Relaxed structures: Pd(111) on GaPO4(01−12) (berlinite structure)

The metal film is strained to fit the substrate, and the learned potential PET-MAD placed it. DFT then relaxed the substrate's upper half and the film's two nearest planes, with the rest of the film rigid.

The substrate's slab alone (9 Ga, 36 O and 9 P atoms), relaxed in r2SCAN+rVV10:
54
Lattice="4.8449 0 0 0 13.8568 0 0 0 28.5561" pbc="T T F"
O 3.423 12.635 5.5
O 2.491 5.379 5.709
O 2.189 10.275 5.687
O 0.711 1.066 6.092
O 3.351 7.735 6.13
P 2.58 11.627 6.325
O 2.703 2.506 6.593
O 0.46 3.511 6.568
Ga 3.597 4.092 6.609
Ga 4.74 13.369 6.599
P 2.809 6.449 6.788
P 1.225 2.236 6.932
O 1.346 12.3 6.93
Ga 3.256 9.304 7.031
O 3.576 11.097 7.419
O 3.885 5.675 7.597
O 1.623 6.862 7.692
O 3.688 13.845 8.04
O 1.105 1.915 8.437
O 3.729 8.66 8.71
O 3.189 3.619 9.442
O 0.649 10.251 9.437
Ga 1.326 6.473 9.5
P 3.752 13.405 9.506
O 3.016 12.082 9.761
Ga 2.193 2.157 9.899
O 0.376 4.962 9.894
P 4.608 9.085 9.899
O 0.376 13.209 9.904
O 3.008 6.077 10.12
P 3.767 4.775 10.315
O 0.698 7.949 10.29
O 3.17 0.687 10.38
Ga 1.323 11.699 10.361
O 3.717 9.405 11.11
O 1.076 2.364 11.336
O 3.718 4.376 11.823
O 1.15 6.166 12.045
O 1.597 11.329 12.148
O 3.913 12.386 12.225
P 1.286 2.027 12.826
Ga 3.76 8.858 12.877
Ga 0.25 4.814 12.983
Ga 3.655 0.149 13.145
O 2.77 1.738 13.097
P 2.799 11.669 13.053
O 0.642 8.412 13.25
O 0.498 0.795 13.26
P 1.344 7.051 13.312
O 2.842 7.373 13.477
O 0.879 3.258 13.651
O 3.271 10.381 13.74
O 2.527 12.781 14.102
O 0.724 6.085 14.358

The strained film alone (40 Pd atoms), relaxed in r2SCAN+rVV10:
40
Lattice="4.8449 0 0 0 13.8568 0 0 0 28.5561" pbc="T T F"
Pd 1.833 0.487 16.385
Pd 4.256 1.873 16.385
Pd 1.833 3.258 16.385
Pd 4.256 4.644 16.385
Pd 1.833 6.03 16.385
Pd 4.256 7.415 16.385
Pd 1.833 8.801 16.385
Pd 4.256 10.187 16.385
Pd 1.833 11.573 16.385
Pd 4.256 12.958 16.385
Pd 3.443 0.486 18.629
Pd 1.021 1.872 18.629
Pd 3.443 3.258 18.629
Pd 1.021 4.643 18.629
Pd 3.443 6.029 18.629
Pd 1.021 7.415 18.629
Pd 3.443 8.8 18.629
Pd 1.021 10.186 18.629
Pd 3.443 11.572 18.629
Pd 1.021 12.957 18.629
Pd 0.211 0.486 20.835
Pd 2.634 1.872 20.835
Pd 0.211 3.257 20.835
Pd 2.634 4.643 20.835
Pd 0.211 6.029 20.835
Pd 2.634 7.414 20.835
Pd 0.211 8.8 20.835
Pd 2.634 10.186 20.835
Pd 0.211 11.571 20.835
Pd 2.634 12.957 20.835
Pd 1.826 0.486 23.082
Pd 4.249 1.872 23.082
Pd 1.826 3.257 23.082
Pd 4.249 4.643 23.082
Pd 1.826 6.029 23.082
Pd 4.249 7.414 23.082
Pd 1.826 8.8 23.082
Pd 4.249 10.186 23.082
Pd 1.826 11.571 23.082
Pd 4.249 12.957 23.082
